Relaxed crystal structures

Ho2Rh3Ge5 (Ibam), relaxed in r2SCAN:
{"group": "Ibam", "cell": {"a": 10.066, "b": 11.825, "c": 5.908}, "sites": [["Ho", "8j", 0.2281, 0.3651, 0], ["Rh", "4a", 0, 0, 0.25], ["Rh", "8j", 0.1072, 0.6425, 0], ["Ge", "4b", 0.5, 0, 0.25], ["Ge", "8g", 0, 0.22, 0.25], ["Ge", "8j", 0.1639, 0.0973, 0]]}

K3LiGe4 (Pnma), relaxed in r2SCAN:
{"group": "Pnma", "cell": {"a": 7.508, "b": 10.979, "c": 11.973}, "sites": [["K", "8d", 0.2517, 0.5433, 0.5864], ["K", "4c", 0.2549, 0.25, 0.7987], ["Li", "4c", 0.0031, 0.25, 0.2568], ["Ge", "8d", 0.2597, 0.1286, 0.361], ["Ge", "4c", 0.4213, 0.25, 0.511], ["Ge", "4c", 0.0804, 0.25, 0.5041]]}

K3NaGe2Si2 (Pnma), relaxed in r2SCAN:
{"group": "Pnma", "cell": {"a": 7.788, "b": 10.538, "c": 12.284}, "sites": [["K", "4c", 0.1482, 0.25, 0.3925], ["K", "8d", 0.1666, 0.0598, 0.6879], ["Na", "4a", 0, 0, 0], ["Ge", "4c", 0.027, 0.25, 0.9055], ["Ge", "4c", 0.1585, 0.25, 0.1028], ["Si", "8d", 0.1969, 0.638, 0.4471]]}

CsK2NaGe2Si2 (Pnma), relaxed in r2SCAN:
{"group": "Pnma", "cell": {"a": 8.019, "b": 10.368, "c": 12.686}, "sites": [["Cs", "4c", 0.1489, 0.25, 0.3885], ["K", "8d", 0.1707, 0.0617, 0.6834], ["Na", "4a", 0, 0, 0], ["Ge", "4c", 0.0316, 0.25, 0.8967], ["Ge", "4c", 0.1613, 0.25, 0.0872], ["Si", "8d", 0.2002, 0.636, 0.4365]]}

CsRb2NaGe2Si2 (Pnma), relaxed in r2SCAN:
{"group": "Pnma", "cell": {"a": 8.152, "b": 10.611, "c": 13.015}, "sites": [["Cs", "4c", 0.146, 0.25, 0.3914], ["Rb", "8d", 0.1655, 0.0612, 0.6858], ["Na", "4a", 0, 0, 0], ["Ge", "4c", 0.0277, 0.25, 0.9059], ["Ge", "4c", 0.1558, 0.25, 0.0908], ["Si", "8d", 0.208, 0.6386, 0.4435]]}

CsK2NaGe2Si2 (Pnma), relaxed in r2SCANh:
{"group": "Pnma", "cell": {"a": 8.032, "b": 10.41, "c": 12.716}, "sites": [["Cs", "4c", 0.1485, 0.25, 0.3888], ["K", "8d", 0.1702, 0.0622, 0.6836], ["Na", "4a", 0, 0, 0], ["Ge", "4c", 0.0314, 0.25, 0.898], ["Ge", "4c", 0.162, 0.25, 0.0867], ["Si", "8d", 0.201, 0.6366, 0.4364]]}

Cs3NaGe2Si2 (Pnma), relaxed in r2SCANh:
{"group": "Pnma", "cell": {"a": 8.237, "b": 10.883, "c": 13.38}, "sites": [["Cs", "4c", 0.1431, 0.25, 0.3938], ["Cs", "8d", 0.1594, 0.0609, 0.6893], ["Na", "4a", 0, 0, 0], ["Ge", "4c", 0.0235, 0.25, 0.916], ["Ge", "4c", 0.1502, 0.25, 0.0947], ["Si", "8d", 0.2157, 0.6417, 0.4516]]}

CsK2LiGe2Si2 (Pnma), relaxed in r2SCAN:
{"group": "Pnma", "cell": {"a": 7.927, "b": 9.914, "c": 12.693}, "sites": [["Cs", "4c", 0.1422, 0.25, 0.3928], ["K", "8d", 0.1601, 0.0572, 0.6861], ["Li", "4a", 0, 0, 0], ["Ge", "4c", 0.0054, 0.25, 0.9044], ["Ge", "4c", 0.1381, 0.25, 0.0915], ["Si", "8d", 0.2229, 0.6308, 0.4408]]}

CsK2LiGe2Si2 (Cmcm), relaxed in r2SCAN:
{"group": "Cmcm", "cell": {"a": 10.429, "b": 12.568, "c": 7.68}, "sites": [["Cs", "4c", 0, 0.5492, 0.25], ["K", "8g", 0.2933, 0.331, 0.25], ["Li", "4a", 0, 0, 0], ["Ge", "8g", 0.1279, 0.1002, 0.25], ["Si", "8f", 0, 0.2361, 0.0937]]}

CsK2LiGe2Si2 (P212121), relaxed in r2SCAN:
{"group": "P2_12_12_1", "cell": {"a": 7.9, "b": 9.887, "c": 12.7}, "sites": [["Cs", "4a", 0.1429, 0.2465, 0.6419], ["K", "4a", 0.158, 0.0583, 0.9353], ["K", "4a", 0.1674, 0.4387, 0.9379], ["Li", "4a", 0.0017, 0.0061, 0.2525], ["Si", "4a", 0.0125, 0.2551, 0.1599], ["Ge", "4a", 0.1375, 0.2524, 0.342], ["Si", "4a", 0.2741, 0.3753, 0.1927], ["Ge", "4a", 0.2841, 0.1295, 0.187]]}
